Relaxed structures from a DFT study of gaseous C6H5Cl; name: chlorobenzene

They can include metastable forms and fragments. An ion may have rearranged or come apart. Learned potentials proposed many of the starting structures.

The neutral form of the molecule with SMILES Clc1ccccc1 (6 C, 1 Cl and 5 H atoms, singlet), relaxed in ωB97X-D3(BJ):
12
pbc="F F F"
Cl 2.744 -1.335 -0.127
C 1.186 -0.577 -0.056
C 1.105 0.806 0.006
C -0.146 1.407 0.065
C -1.299 0.632 0.061
C -1.2 -0.752 -0.002
C 0.045 -1.366 -0.06
H 2.012 1.399 0.007
H -0.216 2.488 0.114
H -2.273 1.106 0.107
H -2.096 -1.363 -0.006
H 0.136 -2.444 -0.109

The cation of the molecule with SMILES Clc1ccccc1 (6 C, 1 Cl and 5 H atoms, charge +1, doublet), relaxed in ωB97X-D3(BJ):
12
pbc="F F F"
Cl 2.629 -1.411 -0.156
C 1.167 -0.626 -0.07
C 1.147 0.8 0.014
C -0.058 1.433 0.085
C -1.252 0.672 0.075
C -1.231 -0.742 -0.009
C -0.037 -1.395 -0.081
H 2.086 1.34 0.02
H -0.11 2.514 0.15
H -2.207 1.184 0.131
H -2.163 -1.293 -0.015
H 0.029 -2.475 -0.145

The anion of the molecule with SMILES Clc1ccccc1 (6 C, 1 Cl and 5 H atoms, charge -1, doublet), relaxed in ωB97X-D3(BJ):
12
pbc="F F F"
Cl 3.469 -1.678 -0.32
C 1.118 -0.551 0.055
C 1.045 0.828 0.078
C -0.208 1.442 0.062
C -1.365 0.667 0.019
C -1.269 -0.722 -0.011
C -0.016 -1.337 0.004
H 1.955 1.423 0.104
H -0.285 2.527 0.08
H -2.341 1.146 0.006
H -2.173 -1.325 -0.049
H 0.071 -2.42 -0.027

The neutral form of the molecule with SMILES Clc1[c]cccc1 (6 C, 1 Cl and 4 H atoms, doublet), relaxed in ωB97X-D3(BJ):
11
pbc="F F F"
Cl -2.732 -1.139 -1.181
C -1.209 -0.601 -0.564
C -0.094 -1.394 -0.607
C 1.145 -1.045 -0.14
C 1.266 0.228 0.423
C 0.161 1.069 0.488
C -1.076 0.667 -0.001
H 1.993 -1.717 -0.202
H 2.225 0.555 0.81
H 0.261 2.056 0.926
H -1.939 1.321 0.048

The cation of the molecule with SMILES Clc1[c]cccc1 (6 C, 1 Cl and 4 H atoms, charge +1, singlet), relaxed in ωB97X-D3(BJ):
11
pbc="F F F"
Cl -2.91 -1.286 -0.499
C -1.373 -0.659 -0.234
C -0.206 -1.271 -0.02
C 1.088 -1.161 0.207
C 1.318 0.245 0.23
C 0.279 1.148 0.034
C -1.024 0.72 -0.19
H 1.851 -1.916 0.352
H 2.34 0.56 0.407
H 0.486 2.21 0.058
H -1.849 1.409 -0.345

The anion of the molecule with SMILES Clc1[c]cccc1 (6 C, 1 Cl and 4 H atoms, charge -1, singlet), relaxed in ωB97X-D3(BJ):
11
pbc="F F F"
Cl -2.777 -1.067 -1.161
C -1.119 -0.625 -0.55
C -0.097 -1.542 -0.672
C 1.111 -1.027 -0.146
C 1.256 0.238 0.422
C 0.158 1.093 0.499
C -1.063 0.652 0.001
H 2.007 -1.654 -0.18
H 2.222 0.563 0.807
H 0.246 2.083 0.938
H -1.944 1.286 0.041
